Relaxed surfaces of Al5Co4Si (P3m1)

Miller indices refer to the conventional cell with roughly a = 3.9 Å, c = 9.6 Å. A slab's termination, or an adsorbate's site, needn't be the most stable one. Unless it was free, the lattice is the bulk crystal's, which may come from another functional.

A (0001) slab (10 Al, 8 Co and 2 Si atoms, net moment 2.1 μB), relaxed in r2SCAN with the first 10 atoms held:
20
Lattice="3.9667 0 0 -1.9833 3.4352 0 0 0 31.7209" pbc="T T F"
Si 0 2.29 11.796
Co 1.983 1.145 12.735
Al 0 0 13.472
Co 0 2.29 14.092
Al 1.983 1.145 15.155
Al 0 2.29 16.566
Co 1.983 1.145 17.589
Al 0 0 18.232
Co 0 2.29 19.033
Al 1.983 1.145 19.968
Al 0 2.29 7.067
Co 1.983 1.145 8.008
Al 0 0 8.637
Co 0 2.29 9.51
Al 1.983 1.145 10.389
Si 0 2.29 21.386
Co 1.983 1.145 22.265
Al 0 0 23.074
Co 0 2.29 23.673
Al 1.983 1.145 24.658

A (0001) slab (10 Al, 8 Co and 2 Si atoms, net moment 2.7 μB), relaxed in r2SCAN with the first 10 atoms held:
20
Lattice="3.9667 0 0 -1.9833 3.4352 0 0 0 31.748" pbc="T T F"
Al 0 2.29 11.78
Co 1.983 1.145 12.803
Al 0 0 13.446
Co 0 2.29 14.247
Al 1.983 1.145 15.182
Si 0 2.29 16.566
Co 1.983 1.145 17.505
Al 0 0 18.242
Co 0 2.29 18.862
Al 1.983 1.145 19.925
Si 0 2.29 7.107
Co 1.983 1.145 7.835
Al 0 0 8.518
Co 0 2.29 9.366
Al 1.983 1.145 10.303
Al 0 2.29 21.352
Co 1.983 1.145 22.341
Al 0 0 23.087
Co 0 2.29 23.771
Al 1.983 1.145 24.73

A (10-10) slab (15 Al, 12 Co and 3 Si atoms, net moment 3.4 μB), relaxed in r2SCAN with the first 10 atoms held:
30
Lattice="3.9667 0 0 0 9.5555 0 0 0 23.1806" pbc="T T F"
Co 0 0.781 10.445
Si 0 3.099 10.445
Co 0 5.395 10.445
Al 0 7.868 10.445
Al 1.983 1.716 11.59
Co 1.983 4.038 11.59
Al 1.983 6.458 11.59
Co 1.983 8.892 11.59
Al 0 4.775 12.735
Al 0 9.535 12.735
Co 1.983 0.732 7.107
Co 1.983 5.349 7.054
Al 1.983 7.806 7.084
Si 1.983 3.085 7.259
Co 0 8.937 8.012
Co 0 4.023 8.12
Al 0 6.423 8.125
Al 0 1.716 8.227
Al 1.983 4.767 9.321
Al 1.983 9.497 9.33
Si 1.983 3.073 13.784
Al 1.983 7.841 13.817
Co 1.983 0.757 13.925
Co 1.983 5.397 13.93
Al 0 1.707 15.043
Co 0 4.029 14.989
Al 0 6.462 15.04
Co 0 8.864 15.029
Al 1.983 4.247 16.093
Al 1.983 9.132 16.106

A (01-12) slab (20 Al, 16 Co and 4 Si atoms, net moment 5.6 μB), relaxed in r2SCAN with the first 20 atoms held:
40
Lattice="3.9667 0 0 0 11.7691 0 0 0 24.145" pbc="T T F"
Si 0 5.19 9.799
Al 1.983 11.068 9.804
Co 0 0.798 10.136
Co 1.983 6.621 10.181
Al 1.983 1.989 10.69
Al 0 7.888 10.68
Co 0 3.308 11.152
Co 1.983 9.06 11.248
Al 1.983 4.735 11.536
Al 0 10.591 11.557
Al 0 1.304 12.593
Si 1.983 7.195 12.588
Co 1.983 2.804 12.925
Co 0 8.626 12.97
Al 0 3.994 13.48
Al 1.983 9.893 13.469
Co 1.983 5.313 13.941
Co 0 11.065 14.037
Al 1.983 0.827 14.346
Al 0 6.741 14.325
Al 0 9.165 7.24
Si 1.983 3.4 7.34
Co 1.983 10.599 7.401
Co 0 4.668 7.528
Al 0 0.146 7.739
Al 1.983 6.041 7.677
Co 1.983 1.328 8.36
Co 0 7.058 8.446
Al 0 2.727 8.781
Al 1.983 8.557 8.8
Al 1.983 3.346 15.36
Si 0 9.194 15.352
Co 0 4.813 15.733
Co 1.983 10.597 15.724
Al 1.983 5.863 16.481
Al 0 11.663 16.488
Co 0 7.255 16.621
Co 1.983 1.24 16.737
Al 0 2.672 16.885
Al 1.983 8.589 16.91

A (11-20) slab (30 Al, 24 Co and 6 Si atoms, net moment 10.2 μB), relaxed in r2SCAN:
60
Lattice="6.8705 0 0 0 9.5555 0 0 0 23.9367" pbc="T T F"
Al 0.074 4.647 6.905
Al 6.819 9.452 6.938
Co 2.279 0.769 7.049
Co 2.339 5.364 6.992
Al 4.598 6.523 6.979
Al 2.275 7.826 7.02
Co 4.515 8.94 6.996
Al 4.609 1.765 7.07
Si 2.36 3.093 7.194
Co 4.59 4.123 7.17
Co 5.712 5.385 8.921
Co 1.141 8.884 8.942
Co 5.737 0.778 8.979
Al 1.134 1.708 9.044
Co 1.124 4.032 9.04
Al 1.128 6.44 8.957
Al 5.724 7.885 8.989
Al 3.438 9.542 9.014
Si 5.766 3.087 9.07
Al 3.381 4.81 9.053
Co 2.287 0.775 10.985
Al 4.569 1.711 10.986
Si 2.297 3.107 11.006
Co 4.588 4.047 10.975
Al 6.859 4.795 10.977
Co 2.27 5.422 10.997
Al 4.569 6.469 10.984
Al 2.282 7.874 10.961
Co 4.587 8.885 10.975
Al 0.006 9.529 10.967
Si 5.733 3.107 12.93
Co 5.705 5.422 12.94
Co 5.722 0.775 12.951
Al 1.134 1.711 12.951
Co 1.153 4.047 12.961
Al 3.423 4.795 12.96
Al 1.134 6.469 12.953
Al 5.717 7.874 12.975
Co 1.152 8.885 12.961
Al 3.441 9.529 12.97
Al 4.569 1.708 14.893
Si 2.331 3.087 14.867
Co 4.559 4.032 14.897
Al 6.816 4.81 14.884
Al 2.289 7.885 14.948
Al 0.003 9.542 14.923
Co 2.302 0.778 14.957
Co 2.276 5.385 15.016
Al 4.563 6.44 14.98
Co 4.576 8.884 14.995
Si 5.795 3.093 16.742
Co 1.155 4.123 16.767
Co 5.714 0.769 16.888
Al 1.174 1.765 16.867
Co 5.775 5.364 16.944
Al 5.71 7.826 16.917
Co 1.08 8.94 16.941
Al 3.509 4.647 17.032
Al 1.163 6.523 16.958
Al 3.384 9.452 16.999
